Relaxed crystal structures

Ti5P3H (P63/mcm), relaxed in r2SCAN:
{"group": "P6_3/mcm", "cell": {"a": 7.241, "c": 5.073}, "sites": [["Ti", "4d", "1/3", "2/3", 0], ["Ti", "6g", 0.253, 0, 0.25], ["P", "6g", 0.6111, 0, 0.25], ["H", "2b", 0, 0, 0]]}

Ti5Be4Zn (P4/mmm), relaxed in r2SCAN:
{"group": "P4/mmm", "cell": {"a": 2.951, "c": 15.034}, "sites": [["Zn", "1a", 0, 0, 0], ["Be", "2g", 0, 0, 0.2104], ["Be", "2g", 0, 0, 0.4033], ["Ti", "2h", 0.5, 0.5, 0.1123], ["Ti", "2h", 0.5, 0.5, 0.307], ["Ti", "1d", 0.5, 0.5, 0.5]]}

TiBe (Pm-3m), no spin, relaxed in r2SCAN:
{"group": "Pm-3m", "cell": {"a": 2.928}, "sites": [["Ti", "1a", 0, 0, 0], ["Be", "1b", 0.5, 0.5, 0.5]]}

Ti6Al2CO (Fm-3m), relaxed in r2SCAN:
{"group": "Fm-3m", "cell": {"a": 8.271}, "sites": [["C", "4a", 0, 0, 0], ["O", "4b", 0.5, 0.5, 0.5], ["Al", "8c", 0.25, 0.25, 0.25], ["Ti", "24e", 0.2502, 0, 0]]}

Ti6Al2CO (P4/mnc), relaxed in r2SCAN:
{"group": "P4/mnc", "cell": {"a": 5.79, "c": 8.411}, "sites": [["Ti", "4e", 0, 0, 0.2492], ["Ti", "8h", 0.218, 0.2825, 0], ["Al", "4d", 0, 0.5, 0.25], ["C", "2a", 0, 0, 0], ["O", "2b", 0, 0, 0.5]]}

Ti6Al2CO (P4/mbm), relaxed in r2SCAN:
{"group": "P4/mbm", "cell": {"a": 5.853, "c": 8.242}, "sites": [["C", "2a", 0, 0, 0], ["O", "2b", 0, 0, 0.5], ["Ti", "4e", 0, 0, 0.2524], ["Al", "4f", 0, 0.5, 0.2498], ["Ti", "4g", 0.2262, 0.7262, 0], ["Ti", "4h", 0.2208, 0.7208, 0.5]]}
